Relaxed structures from a DFT study of C on N's site next to Si on N's site in Si3N4 (P63/m); on the N site with 3 Si at 1.73 Å

They can include metastable forms, forms that only their symmetry keeps from distorting, and reference structures, such as a clean host or a free molecule. Many lattices were held, and may come from another functional. Learned potentials proposed many of the starting structures, and made any amorphous part.

A supercell with the defect (1 C, 94 N and 73 Si atoms), relaxed in r2SCAN:
168
Lattice="0 -13.173 0 11.4082 -6.5865 0 -3.8027 6.5865 11.6245" pbc="T T T"
N 8.71 -15.416 0.714
Si 10.046 -14.324 0.726
N 5.361 -12.819 0.716
N 8.953 -11.224 0.723
N 1.39 -11.094 0.714
Si -0.223 -10.484 0.726
Si 7.39 -10.484 0.715
N 0 -8.782 0.733
N 7.605 -8.781 0.704
N 4.815 -8.727 0.723
Si 1.585 -8.124 0.726
Si 9.187 -8.117 0.715
Si 6.239 -7.743 0.715
N 1.307 -6.421 0.714
N 9.046 -6.392 0.723
N 5.23 -4.819 0.716
N 0.816 -2.119 0.716
Si 5.712 -14.501 0.758
Si 3.598 -4.282 0.757
Si 2.098 -0.974 0.757
Si 3.803 -2.195 1.327
N 10.412 -17.599 2.189
Si 7.942 -15.875 2.2
N 6.513 -14.957 2.22
N 9.974 -13.39 2.189
N 2.093 -13.226 2.22
Si 5.201 -11.938 2.187
Si 9.782 -11.669 2.182
Si 2.173 -11.529 2.2
N 3.796 -10.938 2.18
N 6.59 -10.921 2.192
Si 4.016 -9.222 2.183
N 9.966 -8.59 2.192
N 2.43 -8.528 2.189
N 6.26 -6.832 2.192
Si 1.293 -5.526 2.2
Si 9.018 -5.452 2.182
Si 6.073 -5.122 2.188
N 2.802 -4.746 2.219
N -0.031 -4.415 2.18
N 7.641 -4.404 2.18
Si 0.132 -2.698 2.188
C 3.803 -2.195 3.253
Si 5.479 -14.637 3.583
N 5.228 -12.913 3.619
N 8.967 -11.218 3.643
N 0 -8.782 3.646
N 4.814 -8.742 3.643
N 9.034 -6.384 3.643
N 5.214 -4.658 3.619
Si 3.597 -4.012 3.582
N 0.964 -2.186 3.619
Si 2.333 -1.108 3.583
N 8.723 -15.423 3.674
Si 10.049 -14.322 3.657
N 1.39 -11.079 3.675
Si -0.226 -10.482 3.657
Si 7.4 -10.485 3.652
N 7.605 -8.781 3.678
Si 1.584 -8.128 3.658
Si 9.184 -8.107 3.651
Si 6.233 -7.751 3.652
N 1.294 -6.429 3.674
Si 5.184 -12 5.085
Si 2.207 -11.627 5.091
N 3.803 -10.966 5.095
N 6.585 -10.983 5.099
Si 4.011 -9.251 5.095
N 2.431 -8.545 5.11
N -1.42 -6.793 5.11
N 6.208 -6.797 5.099
Si 1.361 -5.446 5.091
Si 8.994 -5.434 5.095
Si -1.599 -5.072 5.095
Si 6.027 -5.076 5.085
N 2.789 -4.451 5.061
N -0.009 -4.395 5.094
N 7.613 -4.396 5.095
Si 0.195 -2.681 5.084
Si 7.839 -2.684 5.091
N -1.386 -1.977 5.099
N 6.264 -1.944 5.062
N 2.356 -0.188 5.062
N -1.012 2.167 5.11
N 3.802 -2.195 6.433
N 5.205 -12.965 6.527
N 8.977 -11.208 6.546
Si 7.397 -10.496 6.548
N 4.817 -8.756 6.546
Si 9.194 -8.104 6.548
Si 6.224 -7.744 6.548
N 9.02 -6.379 6.546
N 5.181 -4.612 6.527
Si 3.591 -3.92 6.501
N 1.02 -2.18 6.527
Si 5.401 -1.515 6.502
Si 2.415 -1.15 6.502
N 8.633 -15.355 6.551
N 1.376 -11.191 6.552
Si -0.21 -10.499 6.563
N 0 -8.782 6.583
N 7.605 -8.782 6.562
Si 1.592 -8.104 6.563
Si -1.383 -7.741 6.563
N 1.398 -6.384 6.551
Si 5.184 -12.018 7.982
N 3.803 -10.979 7.99
N 6.587 -11.003 7.992
Si 4.014 -9.263 7.997
N 2.423 -8.552 8.022
N -1.41 -6.797 8.022
N 6.191 -6.788 7.992
Si 1.381 -5.427 7.989
Si -1.59 -5.064 7.996
Si 6.013 -5.066 7.982
N 0.001 -4.389 7.99
N 2.784 -4.407 7.962
N 7.603 -4.389 7.99
Si 0.21 -2.673 7.982
Si 7.812 -2.675 7.989
N -1.37 -1.966 7.991
N 6.227 -1.971 7.962
N 2.396 -0.207 7.963
Si -2.425 1.157 7.996
Si 2.214 1.518 7.989
N -1.014 2.178 8.022
Si 7.389 -10.491 9.439
N 4.865 -8.796 9.427
Si 6.232 -7.739 9.439
N -2.42 -4.56 9.427
N 5.169 -4.623 9.431
Si 3.6 -3.9 9.406
N 1.016 -2.164 9.431
N 3.802 -2.195 9.36
Si -2.214 -1.527 9.439
Si 5.379 -1.518 9.406
Si 2.428 -1.168 9.406
N -2.446 0.186 9.427
N 5.221 0.203 9.431
N 7.605 -8.781 9.453
Si 1.608 -8.087 9.487
Si -1.405 -7.736 9.487
N 1.4 -6.362 9.455
N 1.394 1.969 9.455
Si -0.203 2.652 9.487
N -2.796 4.396 9.455
N 0 -8.781 9.604
Si 5.207 -12.036 10.891
N 3.828 -10.994 10.891
N 6.602 -11.013 10.894
Si 4.082 -9.289 10.889
N 2.557 -8.475 10.888
N 6.175 -6.797 10.895
N -1.543 -6.72 10.887
Si 1.401 -5.363 10.876
Si 5.985 -5.078 10.891
Si -1.602 -4.992 10.888
N 0.002 -4.359 10.891
N 7.577 -4.403 10.891
N 2.79 -4.345 10.86
Si 7.747 -2.69 10.876
Si 0.214 -2.644 10.891
N 6.17 -1.997 10.859
N -1.369 -1.948 10.894
N 2.447 -0.243 10.86
Si -2.481 1.11 10.888
Si 2.259 1.468 10.877
N -1.014 2.025 10.887
